Relaxed structures: amorphous Hf80Ba20 oxide

A learned potential made each cell by melting and quenching, and DFT then relaxed it at 0 K.

A cell of the glass, with its volume free (Ba7Hf28O63), relaxed in r2SCAN+rVV10:
98
Lattice="11.1157 0 0 0 11.1157 0 0 0 11.1157" pbc="T T T"
O 0.403 7.587 0.051
Hf 0.517 5.527 0.23
O 11.068 1.391 0.303
O 6.704 5.445 0.359
O 8.814 10.006 0.599
O 2.65 0.014 0.773
Hf 6.943 9.216 0.854
O 5.403 10.654 0.858
O 5.353 7.939 1.042
O 5.475 2.441 1.102
O 9.808 5.864 1.065
Hf 9.949 8.298 1.137
Hf 7.185 3.43 1.175
Hf 3.688 9.447 1.153
Ba 2.846 2.651 1.437
O 0.295 9.858 1.421
O 1.628 5.066 1.768
O 7.775 1.752 2.029
O 2.59 7.839 2.106
O 4.494 5.559 2.215
Hf 6.27 6.363 2.18
O 7.905 7.818 2.241
Hf 6.036 0.773 2.564
O 7.282 4.635 2.759
O 6.774 10.006 2.798
Ba 10.14 1.06 2.969
O 10.588 7.981 2.952
Hf 2.785 6.001 3.155
Hf 1.216 9.076 3.168
O 3.13 10.049 3.192
O 4.274 1.292 3.402
O 1.571 1.981 3.626
Ba 9.66 5.695 3.714
O 3.139 4.142 3.905
O 6.257 6.952 4.164
Hf 7.567 8.723 4.245
O 0.824 10.754 4.179
Ba 5.477 3.529 4.35
O 6.75 1.221 4.448
Hf 2.674 0.503 4.474
O 10.538 3.481 4.551
O 1.164 5.61 4.574
O 8.635 10.273 4.79
Hf 1.479 3.546 4.889
O 3.494 6.877 5.025
O 1.135 8.27 4.998
O 8.834 7.556 5.422
O 9.671 1.23 5.73
O 6.135 9.14 5.667
Hf 5.267 7.104 5.927
Hf 7.806 0.619 5.968
O 2.867 2.298 6.018
O 8.4 4.755 6.213
Hf 1.708 6.818 6.151
Ba 10.72 9.868 6.299
Hf 9.727 3.109 6.402
O 5.366 5.153 6.505
O 2.318 10.893 6.562
O 5.469 2.591 6.817
O 0.654 3.131 6.794
O 2.469 5.091 7.078
O 7.933 2.329 7.233
O 11.077 6.186 7.191
Hf 8.806 6.629 7.179
Hf 3.904 3.66 7.423
O 6.893 7.353 7.351
Hf 6.828 4.022 7.542
O 4.402 8.069 7.617
O 7.904 10.431 7.603
Hf 1.687 1.398 7.698
O 1.599 8.289 7.771
Hf 6.251 9.247 7.786
O 4.843 10.64 8.06
O 9.529 8.244 8.23
Hf 3.115 9.636 8.319
O 9.985 3.65 8.368
O 11.01 1.143 8.511
Hf 0.763 4.544 8.455
O 2.518 2.943 8.717
O 7.758 5.447 8.685
O 5.256 4.005 8.947
Hf 0.214 7.661 9.134
O 2.225 0.123 9.213
O 10.313 5.905 9.541
O 1.713 6.006 9.62
Hf 8.821 9.96 9.564
Ba 5.833 1.174 9.724
O 8.566 0.808 9.823
O 6.792 9.495 9.809
O 10.879 9.648 9.764
Hf 9.975 2.268 9.904
Ba 4.413 6.422 10.023
O 3.274 8.952 10.274
O 0.463 3.748 10.383
Hf 8.502 5.75 10.514
O 8.571 3.566 10.831
O 8.452 7.765 10.752
Hf 0.949 10.926 10.895

A cell of the glass, with its volume free (Ba7Hf28O63), relaxed in r2SCAN+rVV10:
98
Lattice="11.193 0 0 0 11.193 0 0 0 11.193" pbc="T T T"
O 6.717 2.231 0.193
O 7.127 6.125 0.183
O 4.639 7.857 0.243
O 6.576 10.289 0.307
O 9.976 1.386 0.438
O 1.901 7.89 0.644
Hf 6.6 8.178 0.633
Hf 2.895 3.022 0.777
O 8.918 3.849 0.948
O 3.914 10.492 0.904
Hf 0.316 0.358 0.969
Hf 0.019 8.063 1.245
O 9.927 6.534 1.329
Hf 6.893 4.035 1.36
O 10.558 9.883 1.399
O 0.312 3.824 1.639
O 4.914 4.156 1.572
O 4.469 1.578 1.688
O 1.881 1.335 1.914
Ba 3.372 6.219 2.146
Ba 8.186 0.508 2.223
O 7.26 8.27 2.447
Hf 9.719 4.917 2.57
Hf 3.373 0.059 2.659
O 2.82 3.475 2.825
O 7.682 5.213 2.814
O 6.756 2.733 2.892
O 10.789 1.008 3.008
Hf 4.833 2.882 3.344
O 0.801 7.619 3.257
O 1.682 10.246 3.295
Hf 0.884 2.769 3.45
O 4.123 9.46 3.49
O 5.422 6.51 3.782
Hf 7.351 6.93 3.931
O 10.458 3.802 4.024
O 9.442 6.391 4.034
O 9.747 9.545 4.112
O 4.474 0.91 4.211
Hf 2.481 8.637 4.482
Hf 0.121 10.929 4.497
O 7.135 11.148 4.614
O 3.01 6.674 4.906
Hf 10.644 7.727 4.879
O 1.31 1.279 4.997
O 4.96 3.962 5.021
Hf 5.35 10.24 5.001
O 1.733 3.727 5.138
O 6.726 8.664 5.245
Hf 4.954 5.903 5.648
O 0.847 9.22 5.554
Hf 8.413 9.968 5.605
O 7.038 6.059 5.896
O 3.571 9.262 6.021
O 9.07 7.984 6.139
Hf 1.919 5.357 6.18
O 10.031 11.07 6.211
O 0.335 6.596 6.307
O 10.511 2.543 6.596
Hf 1.294 2.397 6.76
Ba 9.389 4.747 6.758
Ba 5.352 2.144 6.907
O 5.388 10.706 6.911
O 3.646 5.279 7.155
O 5.201 7.384 7.152
Hf 7.253 7.682 7.301
O 7.874 1.711 7.539
O 7.963 9.627 7.573
O 2.978 1.811 7.733
O 1.142 4.225 7.657
Hf 9.767 1.195 7.826
Hf 4.426 9.208 7.907
O 0.667 0.845 8.202
Ba 11.189 9.292 8.325
O 8.276 6.562 8.591
O 6.445 3.83 8.813
O 2.881 8.297 8.973
O 6.117 8.688 8.998
O 9.501 2.669 9.33
O 9.373 10.954 9.301
O 6.417 0.632 9.414
Hf 2.337 0.962 9.423
Hf 7.502 2.393 9.456
Ba 5.004 5.729 9.532
Ba 1.416 6.007 9.55
Hf 7.593 10.119 9.536
O 3.896 10.666 9.477
O 10.341 5.035 10.083
O 3.82 2.002 10.423
O 10.763 7.746 10.4
Hf 9.064 6.553 10.486
O 1.241 2.247 10.718
O 8.232 8.496 10.666
O 1.472 10.597 10.666
Hf 3.108 9.111 10.833
Hf 10.563 3.241 11.024
Hf 5.224 0.666 11.104
O 2.832 4.785 11.149

A cell of the glass, with its volume free (Ba7Hf28O63), relaxed in r2SCAN+rVV10:
98
Lattice="11.1654 0 0 0 11.1654 0 0 0 11.1654" pbc="T T T"
Hf 2.647 2.842 0.108
Ba 9.869 5.479 0.293
Hf 5.879 4.48 0.383
O 9.376 10.354 0.524
O 4.004 1.442 0.712
O 0.896 9.437 0.79
O 8.608 1.802 1.068
O 2.79 6.405 1.309
Hf 7.595 0.222 1.457
O 0.087 1.003 1.501
O 5.494 8.776 1.53
Hf 1.23 7.666 1.842
O 6.305 5.82 1.877
Ba 7.958 7.95 1.922
O 2.759 3.212 2.084
O 5.964 3.419 2.1
Hf 4.543 7.091 2.143
O 10.439 7.113 2.155
Hf 10.748 10.417 2.243
O 6.075 0.648 2.648
Hf 4.572 1.961 2.658
O 0.061 4.675 2.925
O 8.73 10.46 2.902
Ba 9.859 2.588 3.23
O 3.146 8.286 3.155
O 0.592 9.034 3.345
O 3.984 5.434 3.385
Hf 2.036 4.516 3.504
O 3.424 0.695 3.722
Hf 5.806 4.78 3.724
O 1.368 6.532 3.767
O 5.941 7.14 3.861
O 11.087 0.291 4.023
Hf 10.448 6.333 4.11
O 8.716 5.125 4.243
Ba 5.128 9.911 4.217
O 4.887 3.09 4.346
O 8.928 7.781 4.321
O 1.209 2.713 4.353
Hf 1.747 0.696 4.716
Hf 1.858 8.309 4.835
Hf 7.346 7.098 5.283
O 2.324 4.624 5.526
Ba 9.322 10.223 5.481
O 2.012 10.1 5.558
O 6.6 5.098 5.656
O 6.835 0.316 5.776
O 9.819 2.829 5.776
O 0.078 7.673 5.787
O 10.733 5.168 6.109
O 6.71 8.734 6.065
Hf 0.638 3.268 6.229
Hf 8.681 4.408 6.215
O 3.17 7.697 6.394
O 1.961 1.503 6.594
Ba 4.795 2.259 6.695
O 8.586 6.461 6.897
O 4.431 10.556 6.961
Hf 2.58 5.839 7.143
Hf 6.464 10.454 7.327
Hf 10.54 6.855 7.585
O 7.664 3.565 7.772
O 1.589 4.158 7.855
O 8.345 9.943 7.858
O 11.162 2.163 7.968
Hf 3.63 9.076 7.977
O 1.286 6.844 8.262
O 1.884 10.049 8.429
O 6.247 1.048 8.541
O 3.895 5.682 8.535
Ba 6.523 6.179 8.545
O 5.517 8.54 8.53
Hf 1.52 0.871 8.563
O 10.205 5.293 8.819
O 10.323 8.315 9.085
O 3.272 1.691 9.276
Hf 0.218 3.745 9.256
Hf 7.779 2.599 9.508
O 8.644 0.742 9.692
Hf 8.963 9.793 9.678
O 11.071 10.812 9.69
O 2.944 8.114 9.829
O 4.25 10.23 9.837
Hf 0.985 8.867 9.971
Hf 5.003 0.867 10.16
O 0.988 1.976 10.327
O 9.716 3.051 10.257
O 7.499 4.688 10.439
Hf 2.873 6.144 10.425
O 7.577 8.424 10.395
Hf 5.549 8.851 10.627
O 6.145 2.555 10.662
O 1.442 4.508 10.678
Hf 10.266 1.156 10.925
O 3.978 4.283 10.865
O 4.947 6.74 11.029
O 0.892 7.073 11.004
O 6.436 10.755 11.072

A cell of the glass, with its volume free (Ba7Hf28O63), relaxed in r2SCAN+rVV10:
98
Lattice="11.0578 0 0 0 11.0578 0 0 0 11.0578" pbc="T T T"
O 2.13 3.021 0.096
O 0.891 5.481 0.156
O 7.467 5.552 0.178
Hf 1.221 7.539 0.41
Ba 5.351 7.023 0.493
O 9.952 1.946 0.689
O 1.206 9.463 0.676
O 9.584 10.345 0.67
Hf 0.272 3.57 0.837
O 4.68 9.51 0.941
O 6.855 10.928 0.897
Hf 8.97 8.51 1.046
O 2.567 0.445 1.094
O 6.966 2.832 1.105
O 3.905 4.956 1.172
Hf 0.251 0.267 1.312
Hf 8.169 1.258 1.648
Ba 4.294 2.326 1.597
O 9.851 4.72 1.624
Hf 7.768 4.571 1.894
O 2.666 7.552 1.899
O 10.812 7.506 1.979
O 7.215 8.066 2.043
Hf 2.833 9.693 2.115
O 0.684 2.445 2.505
Hf 6.119 9.765 2.531
O 6.107 5.304 2.824
O 9.731 0.585 2.918
O 1.503 5.163 2.872
O 1.024 10.497 2.948
Hf 3.526 5.823 2.99
O 8.44 2.912 3.125
O 9.326 9.119 3.11
Hf 10.572 5.82 3.181
O 7.135 0.37 3.305
O 4.931 7.568 3.275
O 8.575 6.04 3.538
O 4.365 10.22 3.458
O 3.601 3.797 3.724
Hf 0.172 8.877 3.857
Hf 6.764 6.9 4.036
Hf 10.131 2.134 4.108
Hf 1.666 3.551 4.231
O 2.248 8.962 4.208
O 10.646 4.147 4.408
O 6.923 9.021 4.369
Hf 8.555 10.413 4.524
O 0.276 6.993 4.712
Ba 6.15 2.861 4.868
O 3.225 6.56 4.885
Hf 4.064 8.613 4.903
O 0.915 1.895 5.046
O 8.909 1.291 5.423
O 10.433 9.818 5.378
O 6.673 5.425 5.5
O 5.546 7.588 6.025
O 1.843 4.431 6.057
Hf 1.642 6.521 6.26
O 4.554 9.959 6.312
Ba 8.997 4.865 6.365
O 7.818 10.283 6.425
Ba 1.887 11.042 6.417
O 4.595 3.913 6.659
O 1.972 8.415 6.913
Hf 5.253 5.79 6.974
O 7.374 2.707 7.128
Hf 6.252 9.219 7.239
O 10.982 6.334 7.347
Hf 8.136 0.955 7.508
O 3.391 6.395 7.58
Hf 2.89 3.681 7.707
O 7.828 7.957 7.825
O 10.149 0.789 7.852
Ba 10.259 9.044 7.962
O 2.434 1.835 8.234
O 6.631 10.829 8.51
O 6.199 5.896 8.682
Hf 2.954 8.176 8.721
O 1.632 4.808 8.787
O 8.991 5.351 8.804
O 5.034 8.742 8.984
O 2.606 10.141 9.061
O 4.084 3.973 9.328
Hf 10.903 5.742 9.287
O 0.993 7.674 9.403
Hf 7.85 6.829 9.499
O 8.278 1.491 9.551
Hf 10.206 1.749 9.611
Ba 6.566 3.401 9.561
O 10.638 3.653 9.884
Hf 2.665 0.793 10.007
O 0.634 0.657 10.348
O 4.67 0.855 10.308
Hf 5.842 10.262 10.289
O 3.075 6.949 10.397
Hf 2.829 4.866 10.529
O 9.76 7.301 10.494
O 7.423 8.609 10.582

A cell of the glass, with its volume free (Ba7Hf28O63), relaxed in r2SCAN+rVV10:
98
Lattice="11.1315 0 0 0 11.1315 0 0 0 11.1315" pbc="T T T"
O 8.849 7.747 0.005
Ba 10.939 6.424 0.06
Ba 8.549 2.704 0.362
Hf 3.906 3.03 0.434
Hf 3.301 6.102 0.601
O 10.971 1.225 0.729
Hf 7.11 7.153 0.96
O 2.248 4.437 1.134
O 8.157 5.192 1.114
Hf 0.75 3.05 1.159
Ba 8.919 10.136 1.216
O 2.392 1.785 1.314
O 3.164 10.335 1.461
Hf 1.249 11.085 1.461
O 6.704 8.923 1.568
O 5.135 6.407 1.682
O 7.745 1.092 2.216
O 2.411 7.102 2.183
O 4.504 3.527 2.309
O 10.336 3.517 2.472
O 0.466 9.442 2.517
O 10.611 6.311 2.559
O 7.984 7.067 2.888
Hf 8.832 5.33 2.988
Ba 4.679 8.995 3.12
O 0.737 0.851 3.276
Hf 5.077 5.174 3.291
Hf 0.817 7.463 3.308
O 6.906 4.462 3.568
Ba 3.514 1.671 3.848
Hf 7.832 0.792 4.084
O 1.618 3.316 4.136
O 9.318 10.584 4.061
Hf 10.945 2.495 4.17
O 5.268 6.908 4.499
Hf 0.21 10.397 4.602
O 6.405 10.584 4.648
O 2.308 10.068 4.693
O 8.893 2.432 4.766
O 3.683 4.817 4.844
O 10.803 8.378 4.798
O 1.151 6.317 4.987
Ba 8.01 8.251 5.131
O 6.237 2.016 5.164
O 8.76 5.297 5.222
Hf 7.262 3.762 5.473
O 11.023 1.018 5.663
O 10.855 3.721 5.815
Hf 1.765 4.51 5.789
Hf 4.449 6.232 6.189
Hf 5.835 0.34 6.391
O 3.842 0.733 6.366
O 5.984 4.956 6.447
Hf 0.457 7.588 6.553
O 2.66 7.805 6.572
O 4.956 9.483 6.552
Hf 2.928 9.933 6.614
O 8.115 0.623 6.712
O 0.601 9.675 6.695
Hf 9.814 2.001 6.955
O 9.662 7.195 7.138
O 2.009 3.012 7.244
O 8.274 3.458 7.198
Hf 9.678 5.058 7.152
O 3.007 5.363 7.398
O 0.552 5.569 7.447
O 7.546 8.778 7.84
O 2.002 0.117 8.057
O 4.847 6.99 8.061
Hf 3.211 1.705 8.223
O 6.28 10.787 8.247
O 10.218 0.531 8.333
O 5.261 1.96 8.258
O 10.549 3.356 8.277
Hf 8.386 10.699 8.444
Hf 2.789 7.15 8.642
O 0.934 8.072 8.638
Hf 5.594 8.791 8.626
O 3.482 9.22 8.629
Hf 0.433 10.122 8.762
Hf 1.217 4.113 8.933
Ba 6.227 4.594 9.012
O 8.826 5.574 8.969
Hf 8.559 7.544 9.121
O 9.697 9.326 9.224
O 2.642 2.966 9.771
Hf 5.781 0.774 9.912
O 1.984 5.786 9.935
O 6.658 7.368 9.898
O 7.853 0.506 10.11
O 3.74 0.692 10.063
O 5.407 9.877 10.398
O 3.419 7.784 10.615
O 1.278 10.18 10.644
O 0.072 3.917 10.686
Hf 3.379 9.864 10.672
O 4.474 4.789 10.792
O 5.78 2.393 11.059
